Relaxed structures from a DFT study of As substituting for Si at the coincidence interface of tetragonal WSi2(110) with N-terminated TiN(111)

They can include metastable forms and reference structures, such as a clean host or a free molecule. Learned potentials proposed many of the starting structures, and made any amorphous part.

A periodic cell (AsN36Si51Ti27W26), relaxed in r2SCAN with the first 30 atoms held:
141
Lattice="9.0291 0 0 4.4596 7.8509 0 0.211 0.8546 23.8092" pbc="T T T"
Ti 1.488 0.871 19.346
Ti 7.527 0.857 19.289
Ti 6.018 3.502 19.304
Ti 9.008 3.496 19.255
Ti 4.458 6.132 19.273
Ti 7.488 6.1 19.286
Ti 10.525 6.139 19.298
Ti 4.536 0.872 19.383
Ti 3.003 3.52 19.427
N 1.38 2.684 20.333
N 7.472 7.735 20.333
N 4.603 2.68 20.39
N 3.004 5.223 20.354
N 8.992 5.24 20.44
N 4.514 7.879 20.362
N 10.48 7.886 20.368
N 7.53 2.649 20.507
N 6.009 5.255 20.503
W 7.517 4.397 21.996
Si 5.136 3.008 22.128
Si 9.947 2.996 22.067
Si 9.708 5.662 22.109
Si 7.502 7.181 22.072
Si 7.518 1.8 22.158
Si 5.261 5.669 22.156
W 2.986 4.462 22.406
W 5.163 8.274 22.364
W 9.798 8.267 22.392
Si 12.005 7.001 22.517
Si 2.984 1.752 22.559
Si 8.39 4.183 0.607
Si 6.183 0.287 0.744
W 8.428 1.588 0.723
Si 6.193 2.905 0.663
Si 10.667 2.912 0.743
Si 3.913 4.19 0.75
W 6.152 5.499 0.726
Si 8.411 6.791 0.74
Si 1.656 0.265 0.815
W 3.937 1.592 0.798
W 10.652 5.502 0.81
Si 3.896 6.823 0.787
Si 2.821 0.954 3.021
Si 7.333 0.958 2.988
Si 5.057 2.255 3.021
Si 9.552 2.252 2.997
W 2.789 3.557 3.024
W 7.302 3.562 2.995
Si 5.051 4.875 2.988
Si 9.548 4.868 3.014
Si 7.275 6.165 2.994
Si 11.777 6.167 3.017
W 5.014 7.485 3.025
W 9.529 7.492 3.023
Si 1.685 0.306 5.274
Si 6.195 0.302 5.274
W 3.941 1.616 5.283
W 8.451 1.619 5.263
Si 1.677 2.926 5.279
Si 6.196 2.93 5.269
Si 3.905 4.225 5.277
Si 8.425 4.226 5.274
W 6.169 5.538 5.263
W 10.678 5.539 5.283
Si 3.9 6.849 5.287
Si 8.428 6.856 5.267
Si 7.351 0.98 7.532
Si 9.592 2.295 7.547
W 2.792 3.584 7.545
W 7.321 3.588 7.533
Si 5.041 4.897 7.52
Si 7.315 6.226 7.494
W 5.024 7.529 7.506
W 9.551 7.519 7.549
Si 2.822 0.977 7.582
Si 5.059 2.286 7.565
Si 9.569 4.896 7.595
Si 11.788 6.188 7.583
W 6.15 5.579 9.629
W 8.519 1.646 9.729
Si 6.187 0.493 9.755
W 3.938 1.621 9.824
Si 6.223 2.977 9.822
Si 3.926 4.242 9.827
Si 8.364 4.349 9.828
Si 3.979 6.898 9.755
Si 8.393 6.869 9.826
Si 6.164 8.143 9.826
Si 1.713 2.89 9.921
W 10.672 5.518 9.851
As 11.089 7.17 11.721
Si 5.328 4.982 11.77
W 9.3 3.548 12.037
Si 8.256 1.037 12.097
W 3.007 3.635 12.11
Si 4.187 0.955 12.278
N 10.042 7.949 13.101
N 7.653 2.434 13.158
N 8.999 5.133 13.21
N 4.407 2.498 13.286
N 1.518 2.581 13.301
N 2.991 5.223 13.317
N 5.956 5.183 13.334
N 4.473 7.93 13.336
N 7.473 7.926 13.294
Ti 6.011 7.046 14.222
Ti 7.477 4.235 14.276
Ti 8.925 6.747 14.32
Ti 5.99 1.758 14.422
Ti 10.52 4.354 14.431
Ti 12.059 6.813 14.418
Ti 2.904 1.78 14.501
Ti 4.471 4.283 14.468
Ti 9.09 1.746 14.555
N 7.493 0.846 15.616
N 6.007 3.46 15.625
N 4.472 6.1 15.616
N 7.459 6.079 15.578
N 10.479 6.117 15.621
N 1.518 0.813 15.669
N 4.503 0.869 15.663
N 2.986 3.486 15.698
N 8.989 3.491 15.658
Ti 5.999 5.216 16.774
Ti 8.987 5.215 16.809
Ti 1.513 2.6 16.901
Ti 4.523 2.611 16.901
Ti 7.473 2.611 16.856
Ti 2.932 5.216 16.866
Ti 4.459 7.861 16.867
Ti 7.476 7.861 16.857
Ti 10.491 7.858 16.854
N 5.985 6.958 18.039
N 8.986 6.967 18.047
N 3.011 1.74 18.104
N 6.016 1.743 18.08
N 9.016 1.745 18.066
N 4.495 4.367 18.068
N 7.482 4.37 18.055
N 10.506 4.368 18.077
N 11.989 6.971 18.087

A slab (AsN36Si51Ti27W26), relaxed in r2SCAN with the first 30 atoms held:
141
Lattice="9.0291 0 0 4.4596 7.8509 0 0 0 35.81" pbc="T T F"
Ti 9.008 3.496 12.332
Ti 1.488 0.871 12.423
Ti 7.527 0.857 12.367
Ti 6.018 3.502 12.382
Ti 4.458 6.132 12.35
Ti 7.488 6.1 12.364
Ti 10.525 6.139 12.375
Ti 4.536 0.872 12.461
Ti 3.003 3.52 12.505
N 0.054 0.028 13.44
N 6.02 0.035 13.446
N 10.409 2.684 13.41
N 3.004 5.223 13.431
N 7.472 7.735 13.411
N 4.603 2.68 13.467
N 8.992 5.24 13.517
N 7.53 2.649 13.585
N 6.009 5.255 13.58
Si 9.947 2.996 15.145
W 7.517 4.397 15.073
Si 7.518 1.8 15.235
Si 5.136 3.008 15.206
Si 5.261 5.669 15.233
Si 9.708 5.662 15.187
Si 7.502 7.181 15.15
W 0.703 0.423 15.442
W 5.338 0.416 15.47
W 2.986 4.462 15.484
Si 2.984 1.752 15.637
Si 12.005 7.001 15.594
N 0.004 0.006 6.504
N 3.015 0.007 6.503
N 6.024 0.007 6.507
N 1.492 2.623 6.503
N 4.501 2.624 6.509
N 7.509 2.622 6.502
N 2.978 5.239 6.507
N 5.985 5.24 6.502
N 8.997 5.241 6.5
Ti 6.004 1.746 7.249
Ti 9.017 1.747 7.241
Ti 4.481 4.364 7.25
Ti 7.492 4.364 7.228
Ti 10.502 4.364 7.243
Ti 5.968 6.983 7.241
Ti 8.979 6.983 7.241
Ti 11.988 6.981 7.25
Ti 2.996 1.747 7.251
N 1.523 0.889 8.785
N 4.514 0.888 8.792
N 7.529 0.887 8.779
N 2.999 3.492 8.793
N 6.004 3.5 8.792
N 9.022 3.5 8.787
N 4.487 6.113 8.779
N 7.495 6.121 8.787
N 10.5 6.115 8.782
Ti 0.012 0.014 9.908
Ti 3.028 0.015 9.899
Ti 6.038 0.016 9.918
Ti 1.509 2.629 9.9
Ti 4.508 2.627 9.926
Ti 7.519 2.622 9.881
Ti 2.988 5.245 9.92
Ti 5.99 5.25 9.88
Ti 9.018 5.254 9.875
N 6.025 1.76 11.137
N 9.027 1.759 11.118
N 4.503 4.373 11.138
N 7.501 4.371 11.124
N 10.514 4.376 11.126
N 5.984 6.986 11.118
N 8.995 6.986 11.127
N 3.016 1.759 11.155
N 12.002 6.991 11.154
Si 8.594 5.018 17.495
Si 6.386 1.12 17.64
W 8.63 2.421 17.617
Si 6.396 3.739 17.561
Si 10.871 3.748 17.636
Si 4.115 5.024 17.645
W 6.354 6.332 17.619
Si 8.615 7.626 17.631
Si 1.86 1.098 17.708
W 4.141 2.425 17.69
W 10.856 6.337 17.7
Si 13.129 7.658 17.68
W 0.749 0.453 19.922
W 5.263 0.459 19.923
Si 3.015 1.771 19.915
Si 7.529 1.776 19.885
Si 5.253 3.073 19.918
Si 9.747 3.07 19.897
W 2.983 4.372 19.919
W 7.499 4.379 19.896
Si 5.247 5.692 19.886
Si 9.743 5.686 19.908
Si 7.471 6.982 19.891
Si 11.972 6.983 19.915
Si 1.869 1.105 22.176
Si 6.389 1.104 22.172
W 4.127 2.426 22.183
W 8.637 2.419 22.179
Si 6.39 3.735 22.167
Si 10.892 3.728 22.181
Si 4.096 5.028 22.172
Si 8.614 5.029 22.183
W 6.356 6.34 22.169
W 10.871 6.333 22.186
Si 8.613 7.654 22.171
Si 13.118 7.651 22.186
W 5.275 0.442 24.419
W 0.744 0.453 24.423
Si 2.998 1.746 24.441
Si 5.243 3.057 24.439
Si 5.238 5.692 24.434
Si 7.484 7.006 24.422
Si 7.514 1.761 24.478
Si 9.746 3.066 24.457
W 2.968 4.381 24.471
W 7.507 4.385 24.456
Si 9.764 5.693 24.504
Si 11.983 7 24.477
W 4.162 2.397 26.632
W 6.313 6.382 26.597
W 8.634 2.437 26.68
Si 10.953 3.511 26.725
Si 6.366 3.681 26.691
Si 4.119 5.083 26.677
Si 8.525 5.218 26.709
Si 8.609 7.72 26.715
Si 6.382 1.041 26.776
Si 1.843 1.05 26.753
W 10.852 6.333 26.786
Si 13.134 7.724 26.764
W 9.703 4.402 28.637
Si 5.672 5.17 28.671
W 3.237 4.185 28.762
Si 7.508 3.163 28.866
Si 5.228 2.711 29.038
As 11.156 6.351 29.423

A slab (AsN36Si51Ti27W26), relaxed in r2SCAN with the first 30 atoms held:
141
Lattice="9.0291 0 0 4.4596 7.8509 0 0 0 35.81" pbc="T T F"
Ti 9.008 3.496 12.332
Ti 1.488 0.871 12.423
Ti 7.527 0.857 12.367
Ti 6.018 3.502 12.382
Ti 4.458 6.132 12.35
Ti 7.488 6.1 12.364
Ti 10.525 6.139 12.375
Ti 4.536 0.872 12.461
Ti 3.003 3.52 12.505
N 0.054 0.028 13.44
N 6.02 0.035 13.446
N 10.409 2.684 13.41
N 3.004 5.223 13.431
N 7.472 7.735 13.411
N 4.603 2.68 13.467
N 8.992 5.24 13.517
N 7.53 2.649 13.585
N 6.009 5.255 13.58
Si 9.947 2.996 15.145
W 7.517 4.397 15.073
Si 7.518 1.8 15.235
Si 5.136 3.008 15.206
Si 5.261 5.669 15.233
Si 9.708 5.662 15.187
Si 7.502 7.181 15.15
W 0.703 0.423 15.442
W 5.338 0.416 15.47
W 2.986 4.462 15.484
Si 2.984 1.752 15.637
Si 12.005 7.001 15.594
N 0.004 0.006 6.504
N 3.015 0.007 6.503
N 6.024 0.007 6.506
N 1.492 2.623 6.503
N 4.501 2.624 6.509
N 7.509 2.622 6.502
N 2.978 5.239 6.507
N 5.985 5.24 6.502
N 8.997 5.241 6.5
Ti 6.003 1.746 7.249
Ti 9.016 1.747 7.241
Ti 4.481 4.364 7.25
Ti 7.491 4.364 7.228
Ti 10.502 4.364 7.243
Ti 5.968 6.983 7.241
Ti 8.979 6.983 7.241
Ti 11.988 6.981 7.25
Ti 2.996 1.747 7.251
N 1.523 0.889 8.785
N 4.514 0.888 8.792
N 7.529 0.887 8.778
N 2.999 3.492 8.793
N 6.004 3.5 8.792
N 9.022 3.5 8.787
N 4.487 6.113 8.779
N 7.495 6.121 8.787
N 10.5 6.115 8.782
Ti 0.012 0.014 9.908
Ti 3.028 0.015 9.899
Ti 6.038 0.016 9.918
Ti 1.509 2.629 9.9
Ti 4.508 2.627 9.926
Ti 7.519 2.622 9.881
Ti 2.988 5.245 9.92
Ti 5.99 5.25 9.88
Ti 9.018 5.254 9.875
N 6.025 1.76 11.137
N 9.027 1.759 11.118
N 4.503 4.373 11.138
N 7.501 4.371 11.124
N 10.514 4.376 11.126
N 5.984 6.986 11.118
N 8.995 6.986 11.127
N 3.016 1.759 11.156
N 12.002 6.991 11.154
Si 8.594 5.017 17.495
Si 6.386 1.119 17.64
W 8.63 2.421 17.618
Si 6.396 3.738 17.561
Si 10.871 3.747 17.635
Si 4.115 5.024 17.645
W 6.355 6.331 17.619
Si 8.615 7.625 17.631
Si 1.861 1.098 17.708
W 4.141 2.424 17.691
W 10.856 6.336 17.7
Si 13.129 7.657 17.679
W 0.75 0.452 19.922
W 5.263 0.457 19.923
Si 3.017 1.771 19.918
Si 7.528 1.775 19.885
Si 5.253 3.072 19.919
Si 9.747 3.069 19.894
W 2.983 4.372 19.92
W 7.498 4.378 19.896
Si 5.248 5.691 19.885
Si 9.742 5.685 19.907
Si 7.471 6.981 19.891
Si 11.972 6.982 19.913
Si 1.871 1.103 22.176
Si 6.387 1.103 22.172
W 4.13 2.424 22.189
W 8.638 2.414 22.174
Si 6.389 3.733 22.168
Si 10.893 3.726 22.175
Si 4.099 5.026 22.169
Si 8.61 5.024 22.188
W 6.354 6.34 22.168
W 10.869 6.332 22.187
Si 8.613 7.653 22.17
Si 13.119 7.651 22.181
W 5.27 0.449 24.426
W 0.749 0.451 24.421
Si 3.006 1.75 24.444
Si 9.748 3.061 24.446
W 7.509 4.385 24.449
Si 5.245 5.688 24.435
Si 7.483 7.004 24.426
Si 7.519 1.767 24.465
Si 5.253 3.067 24.475
W 2.968 4.373 24.463
Si 9.755 5.69 24.49
Si 11.985 7 24.462
W 6.305 6.367 26.619
Si 1.854 1.047 26.731
Si 6.39 1.036 26.733
W 4.178 2.394 26.68
W 8.653 2.393 26.698
Si 10.947 3.535 26.693
Si 4.093 5.075 26.659
Si 8.535 5.2 26.715
Si 8.614 7.71 26.736
Si 13.124 7.707 26.739
Si 6.406 3.732 26.805
W 10.855 6.342 26.77
W 9.632 4.286 28.619
W 3.231 4.142 28.741
Si 5.381 5.434 28.693
Si 5.412 2.953 28.957
As 7.814 2.555 29.177
Si 11.086 6.256 29.264

A slab (AsN36Si51Ti27W26), relaxed in r2SCAN with the first 30 atoms held:
141
Lattice="9.0291 0 0 4.4596 7.8509 0 0 0 35.81" pbc="T T F"
Ti 9.008 3.496 12.332
Ti 1.488 0.871 12.423
Ti 7.527 0.857 12.367
Ti 6.018 3.502 12.382
Ti 4.458 6.132 12.35
Ti 7.488 6.1 12.364
Ti 10.525 6.139 12.375
Ti 4.536 0.872 12.461
Ti 3.003 3.52 12.505
N 0.054 0.028 13.44
N 6.02 0.035 13.446
N 10.409 2.684 13.41
N 3.004 5.223 13.431
N 7.472 7.735 13.411
N 4.603 2.68 13.467
N 8.992 5.24 13.517
N 7.53 2.649 13.585
N 6.009 5.255 13.58
Si 9.947 2.996 15.145
W 7.517 4.397 15.073
Si 7.518 1.8 15.235
Si 5.136 3.008 15.206
Si 5.261 5.669 15.233
Si 9.708 5.662 15.187
Si 7.502 7.181 15.15
W 0.703 0.423 15.442
W 5.338 0.416 15.47
W 2.986 4.462 15.484
Si 2.984 1.752 15.637
Si 12.005 7.001 15.594
N 0.004 0.006 6.504
N 3.015 0.007 6.503
N 6.024 0.007 6.506
N 1.492 2.623 6.503
N 4.501 2.624 6.509
N 7.509 2.622 6.502
N 2.978 5.239 6.507
N 5.985 5.24 6.502
N 8.997 5.24 6.5
Ti 6.004 1.746 7.249
Ti 9.016 1.747 7.241
Ti 4.481 4.364 7.25
Ti 7.491 4.364 7.228
Ti 10.502 4.364 7.243
Ti 5.968 6.983 7.241
Ti 8.979 6.983 7.241
Ti 11.988 6.981 7.25
Ti 2.996 1.747 7.251
N 1.523 0.889 8.785
N 4.514 0.888 8.792
N 7.529 0.887 8.778
N 2.999 3.492 8.793
N 6.004 3.5 8.792
N 9.022 3.5 8.787
N 4.487 6.113 8.779
N 7.495 6.121 8.787
N 10.5 6.115 8.782
Ti 0.012 0.014 9.908
Ti 3.028 0.015 9.899
Ti 6.038 0.016 9.918
Ti 1.509 2.629 9.9
Ti 4.508 2.627 9.926
Ti 7.519 2.622 9.881
Ti 2.988 5.245 9.919
Ti 5.99 5.25 9.88
Ti 9.018 5.254 9.875
N 6.025 1.76 11.137
N 9.027 1.759 11.118
N 4.503 4.373 11.138
N 7.501 4.371 11.124
N 10.514 4.376 11.126
N 5.984 6.986 11.118
N 8.995 6.986 11.127
N 3.016 1.759 11.155
N 12.002 6.991 11.154
Si 8.593 5.017 17.495
Si 6.386 1.12 17.64
W 8.63 2.421 17.617
Si 6.396 3.739 17.561
Si 10.871 3.747 17.636
Si 4.115 5.024 17.646
W 6.354 6.332 17.618
Si 8.614 7.626 17.631
Si 1.86 1.098 17.707
W 4.14 2.425 17.69
W 10.855 6.337 17.699
Si 13.129 7.658 17.679
W 0.749 0.453 19.922
W 5.263 0.458 19.922
Si 3.015 1.771 19.916
Si 7.529 1.777 19.886
Si 5.252 3.073 19.919
Si 9.746 3.07 19.897
W 2.982 4.372 19.919
W 7.498 4.379 19.895
Si 5.247 5.692 19.886
Si 9.742 5.686 19.906
Si 7.469 6.982 19.891
Si 11.972 6.983 19.914
Si 1.867 1.106 22.178
Si 6.387 1.104 22.17
W 4.125 2.427 22.182
W 8.636 2.421 22.182
Si 6.388 3.736 22.167
Si 10.891 3.728 22.184
Si 4.096 5.028 22.175
Si 8.613 5.029 22.18
W 6.354 6.339 22.17
W 10.872 6.331 22.183
Si 8.612 7.654 22.169
Si 13.119 7.653 22.182
W 5.27 0.438 24.408
W 0.744 0.457 24.427
Si 2.999 1.75 24.448
Si 5.243 3.052 24.44
Si 5.236 5.697 24.442
Si 7.48 7.011 24.419
Si 7.514 1.762 24.47
Si 9.752 3.065 24.47
W 2.966 4.379 24.476
W 7.509 4.382 24.459
Si 9.762 5.694 24.497
Si 11.984 7.002 24.463
W 4.191 2.397 26.634
W 6.307 6.382 26.62
Si 6.388 1.047 26.742
W 8.64 2.439 26.702
Si 6.35 3.732 26.668
Si 4.118 5.052 26.676
Si 8.523 5.223 26.706
Si 8.621 7.723 26.724
Si 1.852 1.064 26.753
Si 10.978 3.539 26.766
W 10.857 6.352 26.77
Si 13.13 7.731 26.767
W 9.675 4.436 28.635
Si 7.484 3.276 28.796
W 3.247 4.284 28.812
Si 5.378 5.547 28.758
As 5.169 2.645 29.126
Si 11.137 6.391 29.278

A slab (AsN36Si51Ti27W26), relaxed in r2SCAN with the first 30 atoms held:
141
Lattice="9.0291 0 0 4.4596 7.8509 0 0 0 35.81" pbc="T T F"
Ti 9.008 3.496 12.332
Ti 1.488 0.871 12.423
Ti 7.527 0.857 12.367
Ti 6.018 3.502 12.382
Ti 4.458 6.132 12.35
Ti 7.488 6.1 12.364
Ti 10.525 6.139 12.375
Ti 4.536 0.872 12.461
Ti 3.003 3.52 12.505
N 0.054 0.028 13.44
N 6.02 0.035 13.446
N 10.409 2.684 13.41
N 3.004 5.223 13.431
N 7.472 7.735 13.411
N 4.603 2.68 13.467
N 8.992 5.24 13.517
N 7.53 2.649 13.585
N 6.009 5.255 13.58
Si 9.947 2.996 15.145
W 7.517 4.397 15.073
Si 7.518 1.8 15.235
Si 5.136 3.008 15.206
Si 5.261 5.669 15.233
Si 9.708 5.662 15.187
Si 7.502 7.181 15.15
W 0.703 0.423 15.442
W 5.338 0.416 15.47
W 2.986 4.462 15.484
Si 2.984 1.752 15.637
Si 12.005 7.001 15.594
N 0.004 0.006 6.504
N 3.015 0.007 6.503
N 6.024 0.007 6.506
N 1.492 2.623 6.503
N 4.501 2.624 6.509
N 7.509 2.622 6.502
N 2.978 5.239 6.507
N 5.985 5.24 6.502
N 8.997 5.24 6.499
Ti 6.004 1.746 7.249
Ti 9.016 1.747 7.241
Ti 4.481 4.364 7.25
Ti 7.491 4.364 7.228
Ti 10.502 4.364 7.243
Ti 5.968 6.983 7.241
Ti 8.979 6.983 7.241
Ti 11.988 6.981 7.25
Ti 2.996 1.747 7.25
N 1.523 0.889 8.785
N 4.514 0.888 8.792
N 7.529 0.887 8.778
N 2.999 3.492 8.793
N 6.004 3.5 8.792
N 9.022 3.5 8.787
N 4.487 6.113 8.779
N 7.495 6.121 8.787
N 10.5 6.115 8.782
Ti 0.012 0.014 9.908
Ti 3.028 0.015 9.899
Ti 6.038 0.016 9.918
Ti 1.509 2.629 9.9
Ti 4.508 2.627 9.926
Ti 7.519 2.622 9.881
Ti 2.988 5.245 9.92
Ti 5.99 5.25 9.88
Ti 9.018 5.254 9.875
N 6.025 1.76 11.137
N 9.027 1.759 11.118
N 4.503 4.373 11.137
N 7.501 4.371 11.124
N 10.514 4.376 11.126
N 5.984 6.986 11.118
N 8.995 6.986 11.127
N 3.016 1.759 11.155
N 12.002 6.991 11.154
Si 8.593 5.016 17.494
Si 6.386 1.118 17.64
W 8.63 2.42 17.619
Si 6.396 3.737 17.561
Si 10.871 3.746 17.635
Si 4.115 5.023 17.645
W 6.354 6.33 17.621
Si 8.615 7.624 17.631
Si 1.86 1.096 17.707
W 4.141 2.423 17.692
W 10.856 6.335 17.701
Si 13.129 7.656 17.679
W 0.75 0.45 19.924
W 5.263 0.455 19.925
Si 3.015 1.768 19.914
Si 7.528 1.773 19.884
Si 5.252 3.07 19.919
Si 9.746 3.067 19.895
W 2.983 4.37 19.922
W 7.499 4.377 19.9
Si 5.248 5.689 19.886
Si 9.742 5.683 19.907
Si 7.471 6.979 19.892
Si 11.972 6.98 19.913
Si 1.869 1.101 22.177
Si 6.388 1.099 22.171
W 4.127 2.422 22.186
W 8.636 2.414 22.182
Si 6.391 3.732 22.165
Si 10.891 3.723 22.175
Si 4.098 5.025 22.172
Si 8.612 5.024 22.187
W 6.355 6.336 22.174
W 10.873 6.329 22.188
Si 13.12 7.649 22.183
Si 8.613 7.65 22.173
W 0.747 0.449 24.432
W 5.269 0.439 24.423
Si 2.999 1.746 24.45
Si 5.241 3.043 24.427
Si 9.749 3.061 24.45
Si 5.244 5.689 24.441
Si 7.479 7.006 24.425
Si 7.51 1.759 24.479
W 2.968 4.375 24.469
W 7.514 4.385 24.46
Si 9.762 5.689 24.488
Si 11.982 7.002 24.459
W 6.295 6.382 26.633
W 4.164 2.409 26.651
W 8.647 2.401 26.683
Si 10.943 3.535 26.722
Si 4.06 5.103 26.656
Si 8.565 5.252 26.71
Si 8.601 7.737 26.723
Si 6.376 1.013 26.816
Si 1.853 1.066 26.752
W 10.852 6.345 26.777
Si 13.125 7.726 26.753
As 6.376 3.755 26.851
W 9.676 4.38 28.642
W 3.236 4.194 28.768
Si 5.25 5.598 28.773
Si 7.604 2.953 28.936
Si 5.268 2.833 29.068
Si 11.077 6.349 29.301
